Relaxed structures from a DFT study of Be on In's site at the I1 stacking fault on (0001) in InN (P63mc)

They can include metastable forms and reference structures, such as a clean host or a free molecule. Learned potentials proposed many of the starting structures, and made any amorphous part.

A guest at one site (BeIn107N108, charge -1), relaxed in r2SCAN:
216
Lattice="10.6427 -6.1446 0 0 12.2892 0 -1.7738 1.0241 25.7689" pbc="T T T"
In 7.095 -0.001 -0.002
N 5.321 -3.073 2.167
N 8.866 -3.07 2.158
N 3.546 -0.004 2.16
N 7.095 0 2.17
N 1.773 3.072 2.155
N 5.323 3.074 2.16
N 8.868 3.072 2.167
N -0.004 6.145 2.158
N 3.55 6.145 2.159
N 7.095 6.144 2.169
N 1.773 9.216 2.169
N 0 12.286 2.159
In 7.097 -4.095 2.87
In 1.773 -1.023 2.872
In 5.318 -1.024 2.871
In 8.871 -1.026 2.872
In -0.002 2.047 2.853
In 3.549 2.047 2.854
In 7.093 2.05 2.871
In 1.773 5.122 2.853
In 5.319 5.119 2.872
In 8.871 5.121 2.871
In -0.001 8.19 2.87
In 3.548 8.19 2.871
N 7.099 -4.093 5.04
N 1.773 -1.019 5.041
N 5.315 -1.022 5.04
N 8.874 -1.027 5.041
N -0.002 2.047 5.014
N 3.549 2.047 5.014
N 7.09 2.052 5.04
N 1.773 5.122 5.014
N 5.316 5.117 5.041
N 8.874 5.122 5.04
N -0.001 8.186 5.04
N 3.548 8.186 5.04
In 5.321 -3.073 5.741
In 7.096 -0.001 5.736
In 1.773 3.072 5.712
In 8.868 3.072 5.741
In 7.093 6.144 5.736
In 1.773 9.218 5.736
In 8.882 -3.078 5.751
In 0.001 0.014 5.751
In 3.545 0.014 5.751
In 5.307 3.066 5.751
In 0.011 6.135 5.751
In 3.535 6.135 5.751
N 1.773 3.072 7.847
N 5.321 -3.073 7.91
N 8.897 -3.083 7.918
N 0.005 0.029 7.918
N 3.541 0.029 7.918
N 7.094 0 7.901
N 5.292 3.062 7.918
N 8.868 3.072 7.91
N 0.022 6.124 7.918
N 3.524 6.124 7.918
N 7.095 6.145 7.901
N 1.773 9.215 7.901
In 7.109 -4.092 8.602
In 1.773 -1.022 8.599
In 5.309 -1.014 8.602
In 8.87 -1.026 8.599
In 7.08 2.053 8.602
In 5.319 5.119 8.599
In 8.88 5.13 8.602
In 0.003 8.177 8.602
In 3.544 8.177 8.602
In 0.054 2.079 8.681
In 3.492 2.079 8.681
In 1.773 5.057 8.681
N 7.137 -4.078 10.768
N 5.284 -0.998 10.768
N 8.863 -1.022 10.76
N 7.052 2.066 10.768
N 0.233 2.182 10.845
N 3.314 2.182 10.845
N 1.773 4.851 10.845
N 5.326 5.123 10.76
N 8.906 5.147 10.768
N 0.004 8.146 10.768
N 3.542 8.146 10.768
N 1.773 11.258 10.76
In 5.321 -3.073 11.438
In 8.973 -3.08 11.437
In 7.089 0.002 11.443
In 0.045 0.093 11.437
In 3.501 0.093 11.437
In 5.216 3.064 11.437
In 8.868 3.072 11.438
In 0.058 6.057 11.437
In 3.489 6.057 11.437
In 7.1 6.147 11.443
In 1.773 9.21 11.443
Be 1.772 3.071 11.461
N 1.773 3.072 13.331
N 5.321 -3.073 13.615
N 8.876 -3.076 13.615
N 0.001 0.007 13.615
N 3.545 0.007 13.615
N 7.097 -0.002 13.619
N 5.313 3.069 13.615
N 8.868 3.072 13.615
N 0.005 6.138 13.615
N 3.541 6.138 13.615
N 7.092 6.143 13.619
N 1.773 9.219 13.619
In 1.773 1.095 14.222
In 0.062 4.06 14.223
In 3.484 4.06 14.222
In 8.868 -5.121 14.301
In 7.106 -2.054 14.295
In 3.546 -2.036 14.295
In 5.321 1.023 14.301
In 8.879 1.016 14.295
In 7.083 4.09 14.295
In 1.773 7.168 14.301
In 5.31 7.161 14.295
In 0 10.253 14.295
N 1.773 1.041 16.424
N 0.015 4.087 16.424
N 3.531 4.087 16.424
N 3.547 -2.047 16.473
N 7.097 -2.05 16.473
N 5.322 1.023 16.476
N 8.87 1.022 16.473
N 7.092 4.095 16.473
N 1.773 7.169 16.476
N 5.319 7.167 16.473
N 8.867 7.167 16.476
N 0 10.243 16.473
In 8.883 -3.067 17.138
In 0.012 0.009 17.138
In 3.535 0.009 17.137
In 5.307 3.078 17.137
In 0.001 6.129 17.138
In 3.545 6.129 17.138
In 5.321 -3.073 17.155
In 7.095 -0.001 17.157
In 1.773 3.072 17.157
In 8.868 3.072 17.155
In 7.094 6.144 17.157
In 1.773 9.216 17.156
N 5.321 -3.073 19.332
N 8.873 -3.07 19.32
N 0.004 0.002 19.32
N 3.543 0.002 19.32
N 7.094 0 19.334
N 1.774 3.072 19.333
N 5.317 3.074 19.32
N 8.868 3.072 19.332
N 0 6.139 19.32
N 3.547 6.139 19.32
N 7.095 6.144 19.333
N 1.774 9.216 19.333
In 8.872 -5.119 20.012
In 7.097 -2.051 20.017
In 3.547 -2.045 20.017
In 1.774 1.023 20.023
In 5.317 1.026 20.012
In 8.872 1.022 20.017
In 0 4.096 20.023
In 3.548 4.096 20.023
In 7.091 4.094 20.017
In 1.774 7.165 20.012
In 5.318 7.166 20.016
In 0 10.244 20.016
N 8.869 -5.121 22.19
N 3.547 -2.047 22.193
N 7.095 -2.05 22.193
N 1.774 1.023 22.197
N 5.32 1.025 22.189
N 8.869 1.024 22.193
N 0 4.096 22.197
N 3.548 4.096 22.197
N 7.094 4.095 22.193
N 1.774 7.168 22.19
N 5.32 7.168 22.192
N -0.001 10.242 22.192
In 8.868 -3.074 22.889
In 3.549 0 22.891
In 7.094 0 22.884
In 1.774 3.071 22.89
In 5.322 3.07 22.891
In 8.869 3.073 22.888
In 0 6.146 22.889
In 3.547 6.145 22.889
In 7.094 6.144 22.886
In 1.773 9.217 22.886
In 5.32 9.216 22.888
In -0.001 12.288 22.889
N 8.867 -3.074 25.061
N 3.549 -0.001 25.064
N 7.093 0.001 25.058
N 1.775 3.071 25.063
N 5.323 3.071 25.064
N 8.869 3.074 25.062
N 0 6.146 25.061
N 3.549 6.145 25.062
N 7.093 6.144 25.061
N 1.773 9.218 25.061
N 5.32 9.216 25.062
N -0.001 12.287 25.062
In 3.547 -2.049 25.764
In 7.093 -2.047 25.758
In 1.773 1.022 25.76
In 8.866 1.025 25.758
In -0.001 4.096 25.755
In 3.549 4.097 25.76
In 7.095 4.097 25.764
In 1.775 7.17 25.759
In 5.322 7.169 25.765
In 8.868 7.166 25.759
In 0 10.24 25.765

A guest at one site (BeIn107N108, charge -1), relaxed in r2SCAN:
216
Lattice="10.6427 -6.1446 0 0 12.2892 0 -1.7738 1.0241 25.7689" pbc="T T T"
N 8.868 -3.072 2.153
N 0 0 2.153
N 3.548 0 2.154
N 7.095 0.001 2.156
N 1.773 3.072 2.153
N 5.323 3.073 2.156
N 8.869 3.071 2.153
N -0.001 6.144 2.154
N 3.548 6.145 2.153
N 7.095 6.145 2.154
N 1.774 9.215 2.156
N 5.321 9.216 2.156
In 7.095 -4.097 2.855
In 1.774 -1.025 2.851
In 5.321 -1.024 2.853
In 8.869 -1.024 2.855
In -0.001 2.048 2.851
In 3.548 2.048 2.851
In 7.096 2.048 2.857
In 1.774 5.121 2.851
In 5.322 5.121 2.855
In 8.869 5.12 2.851
In -0.001 8.192 2.855
In 3.548 8.191 2.857
N 7.094 -4.096 5.027
N 1.774 -1.025 5.02
N 5.32 -1.023 5.022
N 8.868 -1.023 5.027
N -0.001 2.048 5.02
N 3.548 2.048 5.02
N 7.097 2.049 5.029
N 1.774 5.119 5.02
N 5.322 5.122 5.027
N 8.87 5.121 5.02
N -0.001 8.191 5.027
N 3.548 8.191 5.029
In 5.32 -3.069 5.731
In 8.87 -3.073 5.728
In 0.001 0.001 5.724
In 3.546 0.001 5.725
In 7.091 -0.001 5.731
In 1.774 3.071 5.724
In 5.32 3.072 5.728
In 8.87 3.076 5.731
In 0.003 6.141 5.73
In 3.545 6.141 5.731
In 7.099 6.144 5.73
In 1.774 9.219 5.728
N 5.316 -3.063 7.9
N 8.871 -3.074 7.895
N 0.005 0.003 7.888
N 3.542 0.003 7.888
N 7.084 -0.001 7.9
N 1.774 3.066 7.888
N 5.319 3.071 7.895
N 8.874 3.082 7.9
N 0.006 6.135 7.9
N 3.541 6.135 7.9
N 7.106 6.144 7.9
N 1.774 9.219 7.895
In 7.092 -4.092 8.594
In 1.774 -1.019 8.607
In 5.303 -1.013 8.622
In 8.863 -1.023 8.594
In 0.005 2.046 8.608
In 3.543 2.046 8.608
In 7.099 2.053 8.594
In 1.774 5.099 8.622
In 5.327 5.121 8.594
In 8.887 5.131 8.622
In 0.002 8.188 8.594
In 3.545 8.188 8.594
N 7.082 -4.085 10.758
N 5.279 -0.999 10.794
N 8.853 -1.018 10.758
N -0.002 2.05 10.765
N 3.55 2.05 10.765
N 7.109 2.06 10.758
N 1.774 5.072 10.794
N 5.338 5.127 10.758
N 8.912 5.145 10.794
N 0.003 8.175 10.758
N 3.545 8.175 10.758
N 1.774 11.263 10.764
In 5.304 -3.062 11.465
In 8.864 -3.07 11.454
In 7.078 0.011 11.465
In 5.326 3.075 11.454
In 8.887 3.082 11.465
In 0 6.124 11.466
In 3.548 6.124 11.465
In 7.113 6.155 11.466
In 1.774 9.211 11.454
In 0.051 0.03 11.558
In 3.497 0.029 11.558
In 1.774 3.013 11.558
N 8.859 -3.067 13.621
N 5.281 -3.047 13.638
N 7.053 0.023 13.638
N 5.332 3.078 13.621
N 8.91 3.097 13.638
N 0.001 6.096 13.638
N 3.546 6.096 13.638
N 7.138 6.167 13.638
N 1.774 9.205 13.62
N 0.23 0.132 13.728
N 3.318 0.132 13.728
N 1.774 2.807 13.728
In 8.971 -5.119 14.311
In 3.496 -1.961 14.311
In 7.085 -2.043 14.312
Be 1.773 1.023 14.348
In 5.219 1.025 14.311
In 8.869 1.024 14.313
In 0.05 4.007 14.311
In 3.498 4.007 14.311
In 7.105 4.102 14.312
In 1.774 7.157 14.312
In 5.322 7.168 14.313
In 0.052 10.329 14.311
N 1.774 1.024 16.203
N 8.876 -5.117 16.482
N 3.541 -2.044 16.482
N 7.091 -2.046 16.482
N 5.314 1.027 16.482
N 8.869 1.024 16.483
N 0 4.088 16.482
N 3.547 4.088 16.482
N 7.099 4.098 16.482
N 1.774 7.163 16.481
N 5.321 7.168 16.483
N 0.007 10.245 16.482
In 0.062 0.035 17.08
In 3.486 0.035 17.08
In 1.774 3 17.08
In 5.311 -3.065 17.155
In 8.867 -3.071 17.159
In 7.084 0.005 17.155
In 5.324 3.073 17.159
In 8.88 3.079 17.156
In 0.001 6.131 17.155
In 3.547 6.131 17.155
In 7.107 6.15 17.156
In 1.774 9.214 17.159
N 5.32 -3.071 19.333
N 8.867 -3.072 19.335
N 0.015 0.008 19.284
N 3.533 0.008 19.283
N 7.093 0 19.333
N 1.774 3.054 19.284
N 5.324 3.073 19.335
N 8.871 3.073 19.333
N 0.001 6.142 19.333
N 3.547 6.142 19.333
N 7.097 6.145 19.333
N 1.774 9.214 19.335
In 8.883 -5.127 19.997
In 3.545 -2.033 19.997
In 7.095 -2.048 20.018
In 1.774 1.024 20.016
In 5.307 1.018 19.997
In 8.869 1.024 20.016
In 0.012 4.086 19.997
In 3.536 4.086 19.997
In 7.096 4.096 20.018
In 1.774 7.168 20.018
In 5.321 7.168 20.016
In 0.003 10.256 19.997
N 8.873 -5.123 22.18
N 3.547 -2.044 22.18
N 7.095 -2.049 22.194
N 1.774 1.023 22.192
N 5.317 1.021 22.18
N 8.869 1.024 22.193
N 0.004 4.093 22.18
N 3.544 4.093 22.18
N 7.095 4.096 22.194
N 1.774 7.168 22.194
N 5.321 7.168 22.193
N 0 10.245 22.18
In 5.318 -3.071 22.877
In 8.872 -3.075 22.872
In 0 -0.001 22.882
In 3.548 -0.001 22.883
In 7.092 0.002 22.877
In 1.774 3.072 22.882
In 5.318 3.07 22.873
In 8.873 3.074 22.877
In 0 6.141 22.877
In 3.548 6.14 22.877
In 7.098 6.146 22.877
In 1.774 9.22 22.873
N 5.32 -3.072 25.054
N 8.869 -3.073 25.05
N 0 -0.001 25.057
N 3.548 -0.001 25.058
N 7.094 0.001 25.054
N 1.775 3.072 25.057
N 5.321 3.071 25.051
N 8.87 3.072 25.054
N 0 6.143 25.054
N 3.548 6.143 25.054
N 7.096 6.145 25.054
N 1.774 9.218 25.051
In 8.869 -5.12 25.749
In 7.095 -2.048 25.747
In 8.869 1.024 25.748
In -0.001 4.096 25.749
In 7.095 4.095 25.747
In 1.774 7.169 25.747
In 5.321 7.169 25.748
In 1.774 1.024 25.751
In 5.322 1.025 25.751
In 3.549 4.096 25.751
In 0.001 10.239 25.751
In 3.547 10.24 25.751

A guest at one site (BeIn107N108, charge -1), relaxed in r2SCAN:
216
Lattice="10.6427 -6.1446 0 0 12.2892 0 -1.7738 1.0241 25.7689" pbc="T T T"
In 5.322 -3.07 0.008
In 8.871 -3.075 0.008
In 0.002 0.001 0.01
In 7.094 0.001 0.01
In 8.867 3.07 0.008
In 0.003 6.144 0.008
In 3.548 6.142 0.01
In 7.092 6.144 0.008
In 1.773 9.22 0.008
N 5.323 -3.066 2.177
N 8.874 -3.077 2.177
N 0.005 0.003 2.18
N 3.548 -0.001 2.153
N 7.09 0.003 2.18
N 1.773 3.073 2.153
N 5.322 3.073 2.153
N 8.864 3.068 2.178
N 0.006 6.142 2.177
N 3.548 6.139 2.18
N 7.089 6.142 2.177
N 1.773 9.223 2.177
In 7.095 -4.096 2.879
In 1.786 -1.015 2.889
In 5.309 -1.015 2.889
In 8.869 -1.024 2.872
In 3.548 2.048 2.853
In 0.014 2.054 2.889
In 7.081 2.054 2.889
In 1.776 5.105 2.889
In 5.32 5.105 2.889
In 8.87 5.121 2.872
In 0 8.193 2.879
In 3.548 8.192 2.872
N 7.095 -4.096 5.048
N 8.872 -1.026 5.037
N 3.548 2.048 4.99
N 8.867 5.119 5.037
N 0 8.193 5.048
N 3.548 8.196 5.037
N 1.797 -1.004 5.057
N 5.298 -1.004 5.056
N 0.029 2.058 5.056
N 7.066 2.058 5.056
N 1.779 5.09 5.056
N 5.316 5.09 5.057
In 5.318 -3.057 5.74
In 8.884 -3.078 5.74
In 0 0 5.732
In 7.095 0 5.732
In 8.854 3.067 5.74
In 0.012 6.134 5.74
In 3.548 6.144 5.732
In 7.083 6.134 5.74
In 1.777 9.232 5.74
In 3.548 0.063 5.823
In 1.828 3.041 5.823
In 5.267 3.041 5.823
N 8.912 -3.093 7.906
N 5.318 -3.025 7.906
N 7.106 -0.006 7.892
N 8.826 3.052 7.906
N 0.039 6.118 7.906
N 7.056 6.118 7.906
N 3.547 6.157 7.892
N 1.778 9.264 7.906
N -0.011 12.283 7.892
N 3.548 0.266 7.989
N 2.004 2.939 7.989
N 5.091 2.939 7.989
In 7.095 -4.097 8.572
In 8.878 -1.029 8.579
In 1.824 -0.936 8.571
In 5.271 -0.936 8.571
In 0.102 2.047 8.571
Be 3.548 2.049 8.607
In 6.993 2.047 8.571
In 1.825 5.033 8.571
In 5.27 5.033 8.571
In 8.86 5.115 8.579
In 0 8.193 8.572
In 3.548 8.203 8.579
N 3.548 2.048 10.465
N 7.095 -4.096 10.742
N 1.773 -1.016 10.741
N 5.322 -1.016 10.741
N 8.874 -1.027 10.748
N 0.007 2.043 10.741
N 7.088 2.043 10.741
N 1.782 5.116 10.741
N 5.314 5.117 10.741
N 8.864 5.117 10.748
N 0 8.193 10.742
N 3.548 8.199 10.748
In 3.547 0.07 11.341
In 1.835 3.037 11.341
In 5.26 3.037 11.341
In 5.322 -3.058 11.42
In 8.881 -3.081 11.421
In 7.097 -0.001 11.426
In 8.857 3.064 11.42
In 0.013 6.138 11.421
In 3.547 6.147 11.427
In 7.082 6.138 11.421
In 1.772 9.231 11.421
In -0.002 12.288 11.426
N 5.323 -3.067 13.605
N 8.873 -3.077 13.605
N 3.547 0.018 13.551
N 7.098 -0.002 13.609
N 1.789 3.063 13.552
N 5.305 3.063 13.551
N 8.865 3.068 13.605
N 0.006 6.143 13.605
N 3.547 6.148 13.609
N 7.089 6.143 13.605
N 1.772 9.222 13.605
N -0.004 12.287 13.609
In 3.547 -2.026 14.271
In 7.101 -2.05 14.296
In 1.778 1.026 14.276
In 5.317 1.026 14.276
In 8.872 1.019 14.296
In 0.02 4.085 14.271
In 3.547 4.091 14.276
In 7.075 4.085 14.271
In 1.775 7.174 14.297
In 5.319 7.174 14.296
In 8.865 7.164 14.297
In -0.006 10.24 14.296
N 3.547 -2.042 16.454
N 7.097 -2.049 16.472
N 1.775 1.024 16.458
N 5.32 1.025 16.458
N 8.87 1.022 16.472
N 0.005 4.093 16.455
N 3.547 4.095 16.458
N 7.089 4.093 16.454
N 1.774 7.17 16.473
N 5.32 7.17 16.472
N 8.867 7.167 16.473
N -0.002 10.24 16.472
In 5.318 -3.069 17.155
In 8.873 -3.072 17.155
In 0.002 0.001 17.155
In 3.548 0.002 17.155
In 7.093 0.001 17.155
In 1.776 3.071 17.155
In 5.319 3.071 17.155
In 8.864 3.073 17.155
In 0.001 6.14 17.155
In 3.548 6.142 17.155
In 7.093 6.139 17.154
In 1.777 9.221 17.154
N 5.32 -3.071 19.332
N 8.87 -3.072 19.332
N 0.001 0 19.332
N 3.548 0 19.331
N 7.094 0 19.331
N 1.775 3.072 19.331
N 5.322 3.072 19.331
N 8.867 3.073 19.332
N 0 6.144 19.332
N 3.548 6.144 19.332
N 7.094 6.142 19.331
N 1.775 9.218 19.331
In 3.547 -2.048 20.029
In 7.095 -2.048 20.026
In 1.774 1.023 20.027
In 5.322 1.024 20.027
In 8.868 1.024 20.026
In 0 4.096 20.027
In 3.548 4.096 20.027
In 7.095 4.096 20.029
In 1.774 7.17 20.024
In 5.322 7.169 20.026
In 8.868 7.168 20.024
In 0 10.24 20.026
N 7.094 -2.047 22.2
N 1.774 1.022 22.199
N 5.323 1.023 22.2
N 8.868 1.024 22.2
N -0.001 4.097 22.2
N 3.549 4.097 22.199
N 7.096 4.097 22.202
N 1.774 7.171 22.197
N 5.323 7.169 22.2
N 8.867 7.167 22.197
N 0 10.239 22.2
N 3.547 10.24 22.202
In 5.322 -3.072 22.902
In 8.868 -3.074 22.896
In 3.549 -0.001 22.898
In 7.096 0 22.904
In 1.774 3.072 22.894
In 5.323 3.071 22.898
In 8.869 3.072 22.902
In 0.001 6.147 22.896
In 3.548 6.147 22.896
In 7.095 6.145 22.904
In 1.774 9.217 22.904
In -0.002 12.288 22.896
N 5.322 -3.072 25.074
N 8.867 -3.075 25.066
N 3.551 -0.001 25.067
N 7.096 0 25.076
N 1.774 3.072 25.062
N 5.324 3.07 25.067
N 8.869 3.072 25.074
N 0.001 6.148 25.066
N 3.547 6.148 25.066
N 7.095 6.145 25.076
N 1.774 9.217 25.076
N -0.003 12.288 25.066
In 1.774 1.022 25.761
In -0.001 4.097 25.761
In 3.549 4.097 25.761

A guest at one site (BeIn107N108, charge -1), relaxed in r2SCAN:
216
Lattice="10.6427 -6.1446 0 0 12.2892 0 -1.7738 1.0241 25.7689" pbc="T T T"
N 5.322 -3.071 2.147
N 8.87 -3.073 2.147
N 0.001 0 2.144
N 7.094 0.001 2.144
N 8.868 3.071 2.147
N 0.001 6.144 2.147
N 3.548 6.144 2.144
N 7.094 6.144 2.147
N 1.774 9.218 2.147
N 3.548 -0.001 2.151
N 1.774 3.072 2.15
N 5.322 3.072 2.151
In 7.095 -4.097 2.841
In 1.773 -1.025 2.844
In 5.323 -1.024 2.845
In 8.868 -1.024 2.839
In 0 2.047 2.843
In 3.548 2.048 2.844
In 7.096 2.047 2.845
In 1.775 5.121 2.843
In 5.322 5.121 2.844
In 8.869 5.12 2.84
In 0 8.193 2.841
In 3.548 8.193 2.84
N 5.323 -1.025 5.018
N 8.867 -1.023 5.014
N 0 2.047 5.016
N 3.549 2.048 5.017
N 7.097 2.047 5.018
N 1.775 5.121 5.016
N 5.323 5.121 5.017
N 8.869 5.12 5.015
N 0 8.194 5.016
N 3.548 8.194 5.015
N 7.094 8.192 5.016
N 1.774 11.263 5.017
In 5.322 -3.073 5.719
In 8.868 -3.072 5.712
In 3.548 -0.002 5.714
In 7.095 0 5.72
In 1.774 3.072 5.713
In 5.323 3.073 5.714
In 8.87 3.072 5.719
In -0.001 6.145 5.712
In 3.549 6.146 5.714
In 7.097 6.145 5.718
In 1.774 9.215 5.718
In 0 12.288 5.714
N 5.322 -3.073 7.891
N 8.868 -3.071 7.882
N 3.547 -0.002 7.883
N 7.093 0.001 7.892
N 1.774 3.072 7.883
N 5.323 3.074 7.883
N 8.869 3.072 7.891
N -0.002 6.145 7.882
N 3.55 6.145 7.883
N 7.098 6.146 7.891
N 1.774 9.214 7.891
N 0.001 12.287 7.883
In 7.098 -4.094 8.595
In 1.774 -1.024 8.589
In 5.318 -1.024 8.595
In 8.87 -1.025 8.589
In -0.002 2.047 8.582
In 3.55 2.047 8.583
In 7.093 2.051 8.595
In 1.774 5.123 8.582
In 5.322 5.12 8.589
In 8.873 5.121 8.595
In -0.001 8.189 8.595
In 3.549 8.189 8.595
N -0.002 2.046 10.746
N 3.551 2.046 10.746
N 1.774 5.123 10.746
N 7.103 -4.09 10.764
N 5.313 -1.022 10.765
N 8.868 -1.024 10.756
N 7.089 2.054 10.765
N 5.323 5.121 10.756
N 8.878 5.123 10.765
N -0.002 8.183 10.764
N 3.55 8.183 10.765
N 1.774 11.263 10.756
In 1.774 3.072 11.444
In 5.322 -3.073 11.468
In 8.882 -3.067 11.478
In 0.011 0.008 11.478
In 3.537 0.008 11.477
In 7.093 0.001 11.46
In 5.309 3.077 11.478
In 8.869 3.072 11.468
In 0.002 6.131 11.478
In 3.546 6.131 11.478
In 7.098 6.146 11.46
In 1.774 9.214 11.46
N 5.322 -3.073 13.643
N 7.099 -0.002 13.631
N 1.774 3.072 13.585
N 8.869 3.072 13.643
N 7.092 6.142 13.631
N 1.774 9.22 13.631
N 8.898 -3.064 13.65
N 0.022 0.02 13.65
N 3.526 0.02 13.65
N 5.293 3.081 13.65
N 0.007 6.115 13.65
N 3.541 6.115 13.65
In 8.869 -5.121 14.334
In 7.111 -2.055 14.34
In 3.545 -2.033 14.34
In 5.322 1.023 14.333
In 8.882 1.013 14.34
In 7.08 4.09 14.34
In 1.774 7.168 14.334
In 5.309 7.158 14.34
In 0.003 10.257 14.34
In 1.774 1.086 14.421
In 0.055 4.064 14.421
In 3.493 4.064 14.421
N 7.138 -2.069 16.506
N 3.544 -2.002 16.506
N 5.332 1.018 16.493
N 8.908 0.997 16.506
N 7.052 4.075 16.506
N 5.282 7.141 16.506
N 1.774 7.18 16.493
N 8.859 7.162 16.493
N 0.004 10.288 16.506
N 1.774 1.29 16.587
N 0.231 3.963 16.588
N 3.317 3.963 16.588
In 5.322 -3.073 17.173
In 8.972 -3.073 17.171
In 7.104 -0.005 17.178
In 0.052 0.088 17.171
In 3.496 0.088 17.171
Be 1.775 3.072 17.206
In 5.219 3.072 17.171
In 8.869 3.072 17.173
In 0.051 6.055 17.171
In 3.497 6.055 17.171
In 7.087 6.139 17.178
In 1.774 9.226 17.178
N 1.774 3.072 19.064
N 5.322 -3.073 19.344
N 8.877 -3.076 19.343
N 0.001 0.008 19.343
N 3.547 0.008 19.343
N 7.099 -0.003 19.347
N 5.314 3.069 19.343
N 8.869 3.072 19.344
N 0.007 6.139 19.343
N 3.541 6.139 19.343
N 7.091 6.142 19.347
N 1.774 9.221 19.347
In 1.774 1.096 19.942
In 0.062 4.06 19.942
In 3.486 4.06 19.942
In 7.107 -2.055 20.018
In 3.547 -2.035 20.017
In 5.323 1.023 20.02
In 8.88 1.017 20.018
In 7.084 4.09 20.018
In 1.774 7.17 20.02
In 5.31 7.161 20.018
In 8.868 7.167 20.02
In 0.001 10.254 20.018
N 1.774 1.041 22.145
N 0.015 4.087 22.146
N 3.533 4.087 22.146
N 3.548 -2.046 22.195
N 7.098 -2.05 22.196
N 5.323 1.023 22.196
N 8.871 1.022 22.196
N 7.093 4.095 22.195
N 1.774 7.17 22.196
N 5.319 7.167 22.196
N 8.868 7.167 22.196
N 0 10.243 22.196
In 5.322 -3.073 22.878
In 8.884 -3.067 22.859
In 0.012 0.01 22.859
In 3.536 0.01 22.859
In 7.096 0 22.879
In 1.774 3.072 22.878
In 5.307 3.078 22.859
In 8.869 3.072 22.878
In 0.003 6.129 22.859
In 3.545 6.129 22.859
In 7.095 6.144 22.879
In 1.774 9.217 22.879
N 8.874 -3.07 25.043
N 0.005 0.003 25.042
N 3.544 0.002 25.042
N 5.317 3.074 25.042
N 0.001 6.14 25.043
N 3.548 6.139 25.042
N 5.322 -3.072 25.055
N 7.095 0 25.056
N 1.774 3.072 25.054
N 8.869 3.072 25.055
N 7.096 6.144 25.056
N 1.774 9.216 25.056
In 7.099 -2.05 25.739
In 3.548 -2.045 25.739
In -1.77 1.026 25.735
In 1.774 1.024 25.745
In 5.318 1.026 25.734
In 0 4.096 25.744
In 3.548 4.096 25.745
In 7.092 4.094 25.739
In -1.77 7.167 25.739
In 1.774 7.165 25.735
In 5.318 7.167 25.739
In 0 10.244 25.739
